Relaxed surfaces of MgHfO3 (R-3)

Miller indices refer to the conventional cell with roughly a = 5.3 Å, c = 14.0 Å. A slab's termination, or an adsorbate's site, needn't be the most stable one. Unless it was free, the lattice is the bulk crystal's, which may come from another functional.

A (0001) slab (10 Hf, 10 Mg and 30 O atoms), relaxed in r2SCAN with the first 20 atoms held:
50
Lattice="5.3029 0 0 -2.6515 4.5925 0 0 0 37.9203" pbc="T T F"
Hf 0 0 14.58
O 3.469 0.166 15.411
O 1.061 1.505 15.411
O 3.424 2.921 15.411
Mg 0 3.062 16.3
Mg 2.651 1.531 16.913
O -0.773 1.671 17.802
O 1.591 3.088 17.802
O -0.818 4.426 17.802
Hf 0 0 18.634
Hf 0 3.062 19.286
O 0.773 1.391 20.118
O -1.834 3.228 20.118
O 1.061 4.566 20.118
Mg 2.651 1.531 21.007
Mg 0 0 21.62
O 1.879 0.14 22.509
O 4.242 1.557 22.509
O 1.834 2.895 22.509
Hf 0 3.062 23.341
Mg 0 0 8.089
O 1.865 0.081 8.393
O 4.301 1.574 8.393
O 1.789 2.937 8.393
Hf 0 3.062 9.272
Hf 2.651 1.531 9.732
O 0.839 1.671 10.686
O -1.623 3.03 10.686
O 0.784 4.483 10.686
Mg 0 0 11.613
Mg 0 3.062 12.216
O 1.592 0.019 13.098
O 4.491 1.369 13.098
O 1.872 3.205 13.098
Hf 2.651 1.531 13.92
Hf 2.651 1.531 24
O 0.812 1.693 24.823
O -1.592 3.043 24.823
O 0.779 4.449 24.823
Mg 0 0 25.705
Mg 0 3.062 26.307
O 1.623 0.031 27.234
O 4.464 1.39 27.234
O 1.867 3.171 27.234
Hf 2.651 1.531 28.188
Hf 0 0 28.649
O 3.514 0.124 29.527
O 1.002 1.487 29.527
O 3.438 2.981 29.527
Mg 0 3.062 29.831
